Relaxed crystal structures

CaBiO(CO3)F (C2/m), relaxed in r2SCAN:
{"group": "C2/m", "cell": {"a": 5.405, "b": 5.453, "c": 13.773, "beta": 89.69}, "sites": [["Bi", "4i", 0.2487, 0, 0.0917], ["Ca", "4i", 0.2618, 0, 0.4067], ["O", "4g", 0, 0.2489, 0], ["F", "4h", 0, 0.2414, 0.5], ["C", "4i", 0.7933, 0, 0.2561], ["O", "4i", 1.0293, 0, 0.2682], ["O", "4i", 0.6496, 0, 0.33], ["O", "4i", 0.7109, 0, 0.1676]]}

CaBiO(CO3)F (Pcca), relaxed in r2SCAN:
{"group": "Pcca", "cell": {"a": 5.354, "b": 13.585, "c": 5.359}, "sites": [["Ca", "4c", 0, 0.4008, 0.25], ["Bi", "4c", 0, 0.0947, 0.25], ["C", "4c", 0, 0.7437, 0.25], ["O", "4c", 0, 0.8404, 0.25], ["O", "4d", 0.25, 0, 0.0027], ["O", "8f", 0.1482, 0.301, 0.8974], ["F", "4e", 0.25, 0.5, 0.0126]]}

CaBiO(CO3)F (Pca21), relaxed in r2SCAN:
{"group": "Pca2_1", "cell": {"a": 5.394, "b": 13.589, "c": 5.387}, "sites": [["Ca", "4a", 0.0023, 0.0987, 0], ["Bi", "4a", 0.0114, 0.5945, 0.4585], ["C", "4a", 0.0103, 0.7578, 0.0063], ["O", "4a", 0.0357, 0.6615, 0.0127], ["O", "4a", 0.1438, 0.8066, 0.8554], ["O", "4a", 0.1468, 0.2025, 0.6516], ["O", "4a", 0.2482, 0.4999, 0.7271], ["F", "4a", 0.2368, 0.0009, 0.2497]]}

CaBiOBr2F (P4/nmm), relaxed in r2SCAN:
{"group": "P4/nmm", "origin": 2, "cell": {"a": 3.901, "c": 16.846}, "sites": [["O", "2a", 0.75, 0.25, 0], ["F", "2b", 0.75, 0.25, 0.5], ["Bi", "2c", 0.25, 0.25, 0.0747], ["Br", "2c", 0.25, 0.25, 0.8308], ["Br", "2c", 0.25, 0.25, 0.3415], ["Ca", "2c", 0.25, 0.25, 0.5772]]}
